Relaxed point defects in Ge7Si9 (P1)

Each is one defect in a periodic cell, named by the atoms that it adds and removes. Nearby atoms may have rearranged, and its site needn't be the most stable one. Unless it was free, the lattice is the bulk crystal's, which may come from another functional.

One interstitial Ge atom (Ge29Si36, charge -2), loosely relaxed in r2SCAN:
65
Lattice="-4.5209 -10.1074 -0.0004 -4.5219 2.0239 -9.903 4.5129 -8.0815 -9.9011" pbc="T T T"
Ge -2.207 -11.072 -19.708
Ge -4.516 -14.678 -17.808
Si -2.19 -9.562 -17.832
Si 0.012 -9.066 -17.196
Si -3.327 -10.558 -16.027
Si -1.148 -5.554 -15.942
Si 0.033 -7.527 -15.379
Ge -2.231 -12.581 -15.34
Si -2.239 -17.171 -14.779
Si -4.503 -7.045 -14.79
Si -6.689 -12.126 -14.732
Si -1.097 -4.02 -14.169
Ge -3.341 -9.055 -14.143
Si -3.444 -13.555 -13.513
Si -1.06 -8.567 -13.544
Ge -2.233 -15.56 -12.966
Si -6.662 -10.596 -12.952
Si 0.028 -10.587 -12.934
Ge -4.48 -5.507 -12.94
Si -2.189 -5.066 -12.365
Si -4.474 -10.102 -12.271
Si 2.228 -10.134 -12.229
Si -3.41 -12.091 -11.692
Si -1.107 -7.056 -11.736
Ge -1.167 -11.628 -11.131
Ge 1.143 -6.562 -11.067
Ge -3.37 -1.484 -11.135
Ge -5.608 -6.542 -11.021
Ge 0.04 -13.658 -10.508
Si -4.489 -8.597 -10.475
Si 2.272 -8.599 -10.454
Ge -2.236 -3.566 -10.509
Ge -9.014 -8.055 -9.888
Ge -2.229 -8.096 -9.874
Ge -4.469 -13.131 -9.812
Ge -1.093 -10.137 -9.191
Si -5.679 -5.061 -9.195
Si 1.155 -5.061 -9.212
Ge -3.373 -0.004 -9.182
Ge -3.448 -4.604 -8.674
Ge -1.115 -14.642 -8.586
Ge -5.575 -9.595 -8.572
Ge 1.2 -9.557 -8.528
Si -4.446 -11.615 -7.97
Ge -2.247 -6.597 -7.946
Si -2.252 -11.073 -7.308
Ge -6.723 -6.097 -7.291
Ge 0.066 -6.095 -7.344
Ge -3.391 -3.07 -6.82
Ge -1.087 -13.085 -6.699
Si -5.566 -8.129 -6.665
Si 1.173 -8.088 -6.671
Si -1.069 -2.612 -6.285
Si -3.359 -7.578 -6.049
Si -2.181 -9.547 -5.509
Ge 0.082 -4.522 -5.462
Si -4.45 -4.019 -4.846
Ge -2.37 -1.482 -4.761
Si -3.347 -6.03 -4.259
Si -3.103 -10.577 -3.637
Si -1.133 -5.513 -3.632
Ge -0.815 -0.188 -3.091
Si -4.424 -7.096 -2.451
Si -3.292 -9.057 -1.835
Si -1.117 -4.019 -1.823

One interstitial Ge atom (Ge29Si36, charge -4), loosely relaxed in r2SCAN:
65
Lattice="-4.5209 -10.1074 -0.0004 -4.5219 2.0239 -9.903 4.5129 -8.0815 -9.9011" pbc="T T T"
Ge -4.535 -14.711 -17.814
Si -2.207 -9.585 -17.748
Si -0.042 -9.092 -17.191
Si -3.37 -10.605 -15.963
Si -1.142 -5.604 -15.922
Si -0.045 -7.615 -15.415
Ge -2.235 -12.629 -15.325
Si 0.035 -12.148 -14.734
Si -2.223 -2.033 -14.682
Ge -3.399 -9.04 -14.159
Si -1.086 -4.035 -14.141
Si -3.395 -13.636 -13.472
Si -1.116 -8.626 -13.547
Ge -2.288 -15.943 -13.279
Si 0.034 -10.609 -12.971
Si -6.793 -10.527 -12.98
Ge -4.5 -5.525 -12.96
Si -0.035 -15.143 -12.363
Si -2.207 -5.093 -12.358
Si 2.246 -10.17 -12.288
Si -4.642 -9.955 -12.323
Si -3.534 -11.906 -11.805
Si -1.175 -7.106 -11.769
Ge -1.988 -14.086 -11.463
Ge 1.108 -6.694 -11.176
Ge -1.152 -11.632 -11.141
Ge -3.39 -1.495 -11.145
Ge -5.718 -6.526 -11.048
Si 2.251 -8.685 -10.48
Si -4.58 -8.545 -10.488
Ge -2.251 -3.568 -10.505
Ge 0.394 -13.625 -10.412
Ge -4.495 -13.058 -9.86
Ge -2.319 -8.106 -9.89
Ge 4.476 -8.078 -9.883
Ge -6.459 -2.931 -9.675
Si 1.325 -4.957 -9.499
Ge -1.158 -10.143 -9.184
Si -5.601 -5.074 -9.163
Ge -3.415 -0.023 -9.187
Ge -1.021 -14.613 -8.569
Ge -5.609 -9.619 -8.596
Ge -3.361 -4.59 -8.562
Ge 1.167 -9.634 -8.539
Si -4.492 -11.636 -7.921
Ge -2.185 -6.622 -7.924
Ge 0.176 -6.049 -7.495
Si -2.299 -11.101 -7.289
Ge -6.734 -6.131 -7.308
Si -5.59 -8.15 -6.732
Si 1.181 -8.082 -6.707
Ge -3.369 -3.017 -6.697
Ge -1.121 -13.093 -6.647
Si -3.404 -7.608 -6.051
Si -1.086 -2.596 -6.139
Si -2.264 -9.585 -5.486
Ge 0.045 -4.599 -5.503
Si -2.306 0.761 -5.138
Si -0.02 -9.073 -4.926
Si -3.397 -6.064 -4.261
Ge -1.099 -1.096 -4.285
Si -3.391 -10.577 -3.641
Si -1.183 -5.556 -3.619
Si -3.456 -9.045 -1.84
Si -1.105 -4.036 -1.827

One interstitial Ge atom (Ge29Si36, charge +1, atomic moments summing to 0.4 μB), loosely relaxed in r2SCAN:
65
Lattice="-4.5209 -10.1074 -0.0004 -4.5219 2.0239 -9.903 4.5129 -8.0815 -9.9011" pbc="T T T"
Ge -2.249 -11.035 -19.747
Ge -4.558 -14.706 -17.87
Si -2.238 -9.587 -17.836
Ge -2.268 -14.152 -17.235
Si -0.045 -9.06 -17.215
Si -3.366 -10.586 -16.046
Si -1.119 -5.584 -15.963
Ge -2.236 -12.583 -15.356
Si -0.008 -7.575 -15.391
Si -4.516 -7.076 -14.843
Si 2.205 -7.107 -14.76
Si -6.733 -12.116 -14.737
Si 0.045 -12.12 -14.746
Ge -3.361 -9.081 -14.183
Si -1.108 -4.029 -14.188
Si -3.418 -13.642 -13.555
Si -1.088 -8.597 -13.56
Ge -2.25 -15.647 -12.964
Si -6.749 -10.582 -12.972
Si 0.04 -10.583 -12.969
Ge -4.483 -5.517 -13.024
Si -4.524 -10.18 -12.382
Si -2.212 -5.072 -12.388
Si 2.257 -10.126 -12.323
Si -3.394 -12.139 -11.751
Si -1.117 -7.058 -11.786
Ge -1.134 -11.633 -11.162
Ge -5.689 -6.574 -11.174
Ge -3.4 -1.531 -11.158
Ge 1.119 -6.603 -11.076
Si -4.544 -8.686 -10.574
Ge 0.016 -13.675 -10.519
Si 2.256 -8.629 -10.511
Ge -2.213 -3.565 -10.535
Ge -2.209 -8.117 -9.916
Ge -4.455 -13.138 -9.839
Si -5.679 -5.011 -9.274
Ge -1.109 -10.173 -9.202
Si 1.175 -5.062 -9.246
Ge -3.448 -0.051 -9.231
Ge -1.119 -14.649 -8.604
Ge -5.664 -9.689 -8.59
Ge 1.193 -9.594 -8.591
Ge -4.458 -7.152 -8.594
Ge -3.373 -4.489 -8.601
Si -4.463 -11.657 -7.95
Ge -2.091 -6.556 -7.876
Si -2.274 -11.097 -7.321
Ge 0.217 -6.028 -7.298
Ge -1.117 -13.11 -6.71
Si 1.202 -8.12 -6.708
Ge -3.371 -2.965 -6.696
Si -5.632 -8.158 -6.623
Si -1.09 -2.491 -6.136
Si -3.373 -7.615 -6.021
Si -2.225 -9.609 -5.502
Ge 0.04 -4.479 -5.443
Si -3.362 -6.039 -4.259
Ge -1.094 -1.01 -4.265
Si -3.337 -10.624 -3.682
Si -1.155 -5.531 -3.646
Si -4.481 -7.095 -2.474
Si -3.415 -9.101 -1.898
Si -1.143 -4.033 -1.851
Ge -0.01 -0.003 -0.02

One interstitial Ge atom (Ge29Si36, charge -1, atomic moments summing to 0.4 μB), loosely relaxed in r2SCAN:
65
Lattice="-4.5209 -10.1074 -0.0004 -4.5219 2.0239 -9.903 4.5129 -8.0815 -9.9011" pbc="T T T"
Ge -4.509 -14.67 -17.811
Si -2.193 -9.574 -17.835
Si 0.005 -9.071 -17.202
Si -3.332 -10.558 -16.027
Si -1.153 -5.547 -15.957
Ge -2.231 -12.579 -15.352
Si 0.006 -7.524 -15.394
Si -2.285 -17.107 -14.789
Si -4.504 -7.046 -14.794
Si -6.702 -12.124 -14.733
Si -1.098 -4.019 -14.172
Ge -3.347 -9.057 -14.143
Si -3.441 -13.545 -13.521
Si -1.066 -8.558 -13.549
Si 0.042 -10.572 -12.968
Ge -2.239 -15.54 -12.948
Si -6.669 -10.606 -12.944
Ge -4.473 -5.511 -12.943
Si -2.187 -5.063 -12.366
Si -4.477 -10.099 -12.27
Si 2.234 -10.156 -12.2
Si -3.398 -12.084 -11.692
Si -1.109 -7.056 -11.735
Ge -1.137 -11.627 -11.148
Ge 1.14 -6.555 -11.068
Ge -3.359 -1.497 -11.123
Ge -5.594 -6.549 -11.026
Ge 0.049 -13.663 -10.503
Si -4.488 -8.602 -10.464
Si 2.294 -8.578 -10.46
Ge -2.22 -3.57 -10.507
Ge -8.999 -8.051 -9.873
Ge -2.227 -8.104 -9.875
Ge -4.459 -13.127 -9.81
Ge -6.712 -3.004 -9.804
Ge -1.086 -10.145 -9.199
Si -5.656 -5.068 -9.202
Si 1.156 -5.059 -9.205
Ge -3.371 -0.009 -9.178
Ge -3.428 -4.611 -8.673
Ge -1.114 -14.641 -8.587
Ge -5.576 -9.601 -8.566
Ge 1.21 -9.568 -8.547
Si -4.446 -11.618 -7.953
Ge -2.248 -6.61 -7.944
Si -2.249 -11.076 -7.309
Ge -6.716 -6.091 -7.303
Ge 0.06 -6.093 -7.343
Ge -3.387 -3.075 -6.822
Ge -1.089 -13.088 -6.698
Si -5.567 -8.118 -6.673
Si 1.168 -8.091 -6.683
Si -1.077 -2.613 -6.261
Si -3.359 -7.585 -6.045
Si -2.193 -9.56 -5.5
Ge 0.073 -4.529 -5.456
Si -4.455 -4.029 -4.855
Ge -2.398 -1.448 -4.737
Si -3.35 -6.037 -4.257
Si -3.126 -10.594 -3.623
Si -1.132 -5.526 -3.632
Ge -0.865 -0.146 -3.107
Si -4.428 -7.098 -2.446
Si -3.282 -9.064 -1.826
Si -1.098 -4.038 -1.816

One interstitial Ge atom (Ge29Si36, charge -3, atomic moments summing to 0.3 μB), loosely relaxed in r2SCAN:
65
Lattice="-4.5209 -10.1074 -0.0004 -4.5219 2.0239 -9.903 4.5129 -8.0815 -9.9011" pbc="T T T"
Ge -4.529 -14.71 -17.828
Si -2.213 -9.568 -17.768
Si -0.037 -9.082 -17.205
Si -3.37 -10.584 -15.986
Si -1.138 -5.594 -15.933
Si -0.042 -7.605 -15.426
Ge -2.245 -12.61 -15.339
Si -4.543 -7.052 -14.82
Si -6.731 -12.134 -14.693
Si 0.031 -12.14 -14.731
Ge -3.382 -9.042 -14.165
Si -1.091 -4.039 -14.149
Si -1.099 -8.61 -13.554
Si -3.402 -13.642 -13.493
Ge -2.224 -15.889 -13.335
Si 0.029 -10.598 -12.969
Si -6.762 -10.538 -12.981
Ge -4.514 -5.527 -12.959
Si -0.021 -15.152 -12.383
Si -2.22 -5.086 -12.362
Si 2.238 -10.169 -12.286
Si -4.594 -9.978 -12.321
Si -3.526 -11.957 -11.783
Si -1.147 -7.087 -11.776
Ge -2.061 -14.154 -11.374
Ge 1.14 -6.649 -11.193
Ge -3.381 -1.493 -11.151
Ge -1.152 -11.62 -11.131
Ge -5.717 -6.534 -11.043
Ge 0.372 -13.616 -10.465
Si 2.251 -8.66 -10.496
Si -4.556 -8.551 -10.496
Ge -2.265 -3.573 -10.505
Ge -2.29 -8.091 -9.896
Ge 4.487 -8.085 -9.888
Ge -4.506 -13.084 -9.837
Ge -6.461 -2.935 -9.674
Si 1.236 -5.02 -9.375
Ge -1.157 -10.135 -9.178
Si -5.615 -5.084 -9.157
Ge -3.399 -0.026 -9.194
Ge -1.044 -14.623 -8.6
Ge -5.597 -9.606 -8.608
Ge 1.165 -9.61 -8.555
Ge -3.375 -4.59 -8.565
Si -4.495 -11.626 -7.916
Ge -2.213 -6.629 -7.923
Ge 0.128 -6.075 -7.419
Si -2.299 -11.093 -7.283
Ge -6.739 -6.128 -7.3
Ge -1.12 -13.092 -6.668
Si -5.593 -8.146 -6.732
Si 1.184 -8.099 -6.698
Ge -3.376 -3.012 -6.7
Si -1.086 -2.584 -6.131
Si -3.409 -7.615 -6.045
Si -2.262 -9.587 -5.479
Ge 0.048 -4.579 -5.474
Si -2.298 0.739 -5.153
Si -3.389 -6.061 -4.27
Ge -1.096 -1.106 -4.266
Si -3.382 -10.589 -3.641
Si -1.182 -5.547 -3.615
Si -3.447 -9.053 -1.852
Si -1.107 -4.039 -1.822

One interstitial Si atom (Ge28Si37, charge -2), loosely relaxed in r2SCAN:
65
Lattice="-4.5209 -10.1074 -0.0004 -4.5219 2.0239 -9.903 4.5129 -8.0815 -9.9011" pbc="T T T"
Ge -4.506 -16.138 -19.778
Ge -2.208 -11.064 -19.713
Ge -4.515 -14.678 -17.801
Si -2.188 -9.562 -17.829
Si 0.014 -9.065 -17.191
Si -3.325 -10.557 -16.023
Si -1.148 -5.561 -15.938
Si 0.05 -7.525 -15.372
Ge -2.227 -12.58 -15.336
Si -4.51 -7.045 -14.783
Si -6.69 -12.13 -14.734
Si -1.1 -4.024 -14.168
Ge -3.334 -9.05 -14.142
Si -3.445 -13.558 -13.514
Si -1.051 -8.564 -13.543
Ge -2.236 -15.56 -12.957
Si -6.669 -10.599 -12.955
Si 0.071 -10.565 -12.939
Ge -4.49 -5.506 -12.932
Si -2.195 -5.069 -12.363
Si -4.479 -10.095 -12.275
Si 2.282 -10.086 -12.225
Si -3.405 -12.083 -11.7
Si -1.107 -7.056 -11.733
Ge -1.157 -11.613 -11.149
Ge 1.142 -6.562 -11.059
Ge -3.361 -1.491 -11.13
Ge -5.647 -6.552 -11.035
Ge 0.036 -13.651 -10.509
Si -4.5 -8.591 -10.477
Ge -2.227 -3.569 -10.507
Si 2.272 -8.592 -10.434
Ge -2.237 -8.097 -9.876
Ge -4.459 -13.128 -9.817
Ge -1.096 -10.137 -9.193
Si -5.684 -5.065 -9.208
Si 1.16 -5.058 -9.209
Ge -3.373 -0.007 -9.18
Ge -3.451 -4.607 -8.677
Ge -1.11 -14.642 -8.584
Ge -5.576 -9.592 -8.569
Ge 1.194 -9.562 -8.521
Si -4.444 -11.615 -7.976
Ge -2.247 -6.598 -7.948
Si -2.253 -11.074 -7.308
Ge -6.719 -6.096 -7.289
Ge 0.067 -6.097 -7.346
Ge -3.396 -3.074 -6.822
Ge -1.084 -13.085 -6.697
Si -5.562 -8.13 -6.656
Si 1.167 -8.091 -6.667
Si -1.069 -2.625 -6.306
Si -3.356 -7.579 -6.048
Si -2.192 -9.556 -5.502
Ge 0.082 -4.527 -5.464
Si -6.725 -9.1 -4.852
Si -4.444 -4.015 -4.838
Ge -2.34 -1.49 -4.762
Si -3.347 -6.032 -4.256
Si -3.163 -10.599 -3.649
Si -1.135 -5.506 -3.63
Si -0.823 -0.196 -3.136
Si -4.432 -7.094 -2.449
Si -3.346 -9.083 -1.852
Si -1.107 -4.004 -1.823

One interstitial Si atom (Ge28Si37, charge -4), loosely relaxed in r2SCAN:
65
Lattice="-4.5209 -10.1074 -0.0004 -4.5219 2.0239 -9.903 4.5129 -8.0815 -9.9011" pbc="T T T"
Ge -0.011 -6.099 -19.771
Ge -4.525 -14.723 -17.81
Si -2.257 -9.651 -17.849
Si -3.389 -10.617 -16.015
Si -1.084 -5.614 -15.906
Si 0 -7.818 -15.602
Ge -2.264 -12.645 -15.351
Si -4.539 -7.091 -14.806
Si 2.162 -7 -14.813
Si 0.023 -12.182 -14.705
Si -1.309 -3.785 -14.305
Ge -3.398 -9.111 -14.152
Si 0.32 -5.839 -13.993
Si -1.07 -8.661 -13.666
Si -3.501 -13.714 -13.578
Si 0.03 -10.627 -12.954
Ge -4.501 -5.54 -12.966
Si -6.785 -10.491 -12.946
Ge -1.883 -15.552 -12.826
Si -2.216 -4.99 -12.457
Si -4.549 -10.169 -12.292
Si 2.228 -10.123 -12.294
Si -0.893 -6.905 -12.097
Si -3.45 -12.194 -11.763
Ge -3.407 -1.521 -11.16
Ge -1.179 -11.673 -11.137
Ge 1.259 -6.559 -11.056
Ge -5.582 -6.662 -11.035
Si -4.4 -8.667 -10.476
Si 2.265 -8.661 -10.464
Ge -2.248 -3.589 -10.514
Ge 0.038 -13.67 -10.445
Ge -2.122 -8.025 -10.067
Ge -6.73 -3.041 -9.799
Ge 0.031 -3.044 -9.81
Ge -1.15 -10.114 -9.235
Si -5.632 -5.104 -9.233
Si 1.131 -5.075 -9.176
Ge -3.379 -0.067 -9.222
Ge -5.594 -9.606 -8.572
Ge -3.389 -4.649 -8.607
Ge -1.156 -14.677 -8.54
Ge 1.163 -9.641 -8.539
Ge -2.232 -6.702 -7.987
Si -4.507 -11.638 -7.93
Si -4.573 -1.159 -7.457
Si -2.306 -11.06 -7.329
Ge -6.729 -6.1 -7.348
Ge 0.061 -6.094 -7.279
Ge -1.145 -13.055 -6.712
Si -5.623 -8.106 -6.686
Si 1.21 -8.127 -6.655
Ge -3.412 -3.092 -6.73
Si -1.198 -2.453 -6.12
Si -3.409 -7.616 -6.049
Si -2.262 -9.592 -5.473
Ge -0.06 -4.435 -5.472
Si -2.366 -13.941 -4.86
Si -3.322 -6.071 -4.261
Ge -1.178 -0.923 -4.24
Si -3.393 -10.554 -3.615
Si -1.151 -5.527 -3.628
Si -4.184 -7.071 -2.329
Si -3.306 -9.121 -1.789
Si -1.163 -4.031 -1.822

One interstitial Si atom (Ge28Si37, charge +1, atomic moments summing to 0.4 μB), loosely relaxed in r2SCAN:
65
Lattice="-4.5209 -10.1074 -0.0004 -4.5219 2.0239 -9.903 4.5129 -8.0815 -9.9011" pbc="T T T"
Ge -2.239 -11.051 -19.732
Ge -4.551 -14.695 -17.865
Si -2.236 -9.581 -17.829
Ge -2.255 -14.147 -17.23
Si -0.045 -9.046 -17.208
Si -3.365 -10.57 -16.032
Si -1.118 -5.573 -15.961
Ge -2.235 -12.571 -15.354
Si 0.002 -7.56 -15.381
Si -4.514 -7.065 -14.836
Si 2.221 -7.079 -14.776
Si -6.733 -12.101 -14.73
Si 0.044 -12.108 -14.74
Ge -3.364 -9.069 -14.162
Si -1.109 -4.016 -14.185
Si -3.422 -13.62 -13.549
Si -1.086 -8.584 -13.55
Ge -2.255 -15.628 -12.965
Si -6.749 -10.568 -12.96
Si 0.042 -10.572 -12.962
Ge -4.482 -5.507 -13.018
Si -2.21 -5.062 -12.383
Si -4.528 -10.149 -12.347
Si 2.26 -10.117 -12.318
Si -1.118 -7.047 -11.771
Si -3.396 -12.118 -11.739
Ge -1.132 -11.62 -11.155
Ge -5.695 -6.563 -11.17
Ge 1.121 -6.588 -11.071
Ge -3.399 -1.519 -11.145
Ge 0.015 -13.665 -10.508
Si -4.549 -8.634 -10.528
Si 2.256 -8.618 -10.508
Ge -2.21 -3.557 -10.528
Ge -2.222 -8.096 -9.896
Ge 4.503 -8.074 -9.919
Ge -4.452 -13.13 -9.831
Si -5.658 -5.043 -9.262
Ge -1.107 -10.154 -9.196
Si 1.171 -5.055 -9.232
Ge -3.443 -0.036 -9.219
Ge -1.121 -14.639 -8.592
Ge -5.652 -9.669 -8.582
Ge 1.199 -9.584 -8.587
Si -4.444 -7.116 -8.583
Ge -3.377 -4.487 -8.595
Si -4.461 -11.647 -7.945
Ge -2.119 -6.553 -7.869
Si -2.272 -11.085 -7.317
Ge 0.2 -6.022 -7.289
Ge -1.115 -13.096 -6.701
Si -5.598 -8.13 -6.66
Si 1.201 -8.111 -6.703
Ge -3.372 -2.954 -6.691
Si -1.092 -2.476 -6.13
Si -3.369 -7.6 -6.019
Si -2.224 -9.597 -5.494
Ge 0.037 -4.464 -5.433
Si -3.363 -6.028 -4.25
Ge -1.097 -0.994 -4.262
Si -3.342 -10.612 -3.676
Si -1.156 -5.521 -3.636
Si -4.488 -7.08 -2.467
Si -3.42 -9.087 -1.897
Si -1.143 -4.025 -1.836

One interstitial Si atom (Ge28Si37, charge -1, atomic moments summing to 0.4 μB), loosely relaxed in r2SCAN:
65
Lattice="-4.5209 -10.1074 -0.0004 -4.5219 2.0239 -9.903 4.5129 -8.0815 -9.9011" pbc="T T T"
Ge -4.508 -14.67 -17.805
Si -2.191 -9.57 -17.833
Si 0.01 -9.069 -17.196
Si -3.331 -10.556 -16.027
Si -1.148 -5.555 -15.951
Si 0.031 -7.524 -15.383
Ge -2.229 -12.577 -15.349
Si -2.251 -17.117 -14.752
Si -4.51 -7.048 -14.789
Si -6.702 -12.126 -14.733
Si -1.102 -4.021 -14.171
Ge -3.341 -9.055 -14.143
Si -3.445 -13.541 -13.521
Si -1.058 -8.556 -13.549
Si 0.076 -10.557 -12.974
Ge -2.242 -15.53 -12.941
Si -6.678 -10.603 -12.947
Ge -4.484 -5.514 -12.936
Si -2.194 -5.066 -12.365
Si -4.483 -10.091 -12.273
Si 2.279 -10.121 -12.201
Si -3.396 -12.075 -11.698
Si -1.109 -7.056 -11.735
Ge -1.128 -11.613 -11.158
Ge 1.14 -6.551 -11.067
Ge -3.35 -1.5 -11.119
Ge -5.63 -6.561 -11.036
Ge 0.046 -13.657 -10.503
Si -4.496 -8.598 -10.464
Si 2.297 -8.568 -10.457
Ge -2.215 -3.572 -10.507
Ge -9.004 -8.051 -9.865
Ge -2.232 -8.102 -9.877
Ge -4.452 -13.125 -9.813
Ge -6.713 -2.997 -9.806
Ge -1.088 -10.144 -9.198
Si -5.663 -5.073 -9.212
Si 1.162 -5.056 -9.203
Ge -3.371 -0.008 -9.175
Ge -3.431 -4.616 -8.679
Ge -1.108 -14.641 -8.584
Ge -5.577 -9.599 -8.561
Ge 1.208 -9.566 -8.549
Si -4.445 -11.618 -7.958
Ge -2.245 -6.61 -7.946
Si -2.251 -11.076 -7.308
Ge -6.714 -6.092 -7.299
Ge 0.064 -6.095 -7.345
Ge -3.393 -3.082 -6.826
Ge -1.089 -13.087 -6.696
Si -5.563 -8.121 -6.662
Si 1.168 -8.096 -6.68
Si -1.077 -2.629 -6.277
Si -3.354 -7.584 -6.046
Si -2.203 -9.566 -5.495
Ge 0.075 -4.536 -5.456
Si -4.452 -4.027 -4.851
Ge -2.377 -1.456 -4.743
Si -3.35 -6.038 -4.255
Si -3.185 -10.609 -3.634
Si -1.133 -5.523 -3.629
Si -0.875 -0.173 -3.144
Si -4.435 -7.094 -2.445
Si -3.332 -9.082 -1.842
Si -1.089 -4.03 -1.816

One interstitial Si atom (Ge28Si37, charge -3, atomic moments summing to 0.3 μB), loosely relaxed in r2SCAN:
65
Lattice="-4.5209 -10.1074 -0.0004 -4.5219 2.0239 -9.903 4.5129 -8.0815 -9.9011" pbc="T T T"
Ge -0.016 -6.1 -19.773
Si -2.245 -9.644 -17.855
Ge -4.533 -14.723 -17.816
Si -3.374 -10.61 -16.019
Si -1.102 -5.614 -15.918
Si -0.007 -7.823 -15.574
Ge -2.257 -12.641 -15.363
Si -4.54 -7.093 -14.808
Si 2.171 -7.015 -14.838
Si 0.023 -12.176 -14.711
Si -1.311 -3.809 -14.27
Ge -3.398 -9.11 -14.153
Si 0.302 -5.837 -14.033
Si -3.492 -13.693 -13.587
Si -1.078 -8.666 -13.65
Ge -4.511 -5.544 -12.968
Ge -1.93 -15.581 -12.851
Si 0.022 -10.629 -12.947
Si -6.776 -10.493 -12.934
Si -2.235 -4.998 -12.437
Si -4.54 -10.159 -12.293
Si 2.226 -10.126 -12.297
Si -0.903 -6.905 -12.09
Si -3.444 -12.179 -11.757
Ge -3.404 -1.52 -11.156
Ge -1.174 -11.663 -11.118
Ge -5.597 -6.653 -11.046
Ge 1.249 -6.568 -11.049
Si -4.404 -8.654 -10.482
Si 2.262 -8.666 -10.462
Ge -2.253 -3.587 -10.505
Ge 0.037 -13.666 -10.434
Ge -2.121 -8.019 -10.059
Ge -6.727 -3.039 -9.809
Ge 0.033 -3.045 -9.813
Ge -1.152 -10.107 -9.223
Si -5.638 -5.101 -9.235
Si 1.134 -5.073 -9.175
Ge -3.37 -0.058 -9.223
Ge -5.578 -9.605 -8.577
Ge -3.391 -4.644 -8.598
Ge -1.153 -14.674 -8.538
Ge 1.163 -9.642 -8.548
Ge -2.229 -6.694 -7.986
Si -4.499 -11.642 -7.933
Ge -6.732 -6.103 -7.352
Si -4.55 -1.147 -7.448
Si -2.3 -11.064 -7.326
Ge 0.062 -6.09 -7.287
Ge -1.133 -13.058 -6.709
Si -5.615 -8.102 -6.697
Si 1.192 -8.13 -6.667
Ge -3.4 -3.089 -6.721
Si -3.402 -7.614 -6.056
Si -1.176 -2.464 -6.124
Si -2.266 -9.595 -5.471
Ge -0.038 -4.447 -5.47
Si -2.333 -13.95 -4.844
Si -3.328 -6.07 -4.263
Ge -1.171 -0.938 -4.244
Si -3.389 -10.562 -3.613
Si -1.147 -5.529 -3.629
Si -4.215 -7.062 -2.332
Si -3.325 -9.117 -1.788
Si -1.159 -4.029 -1.823
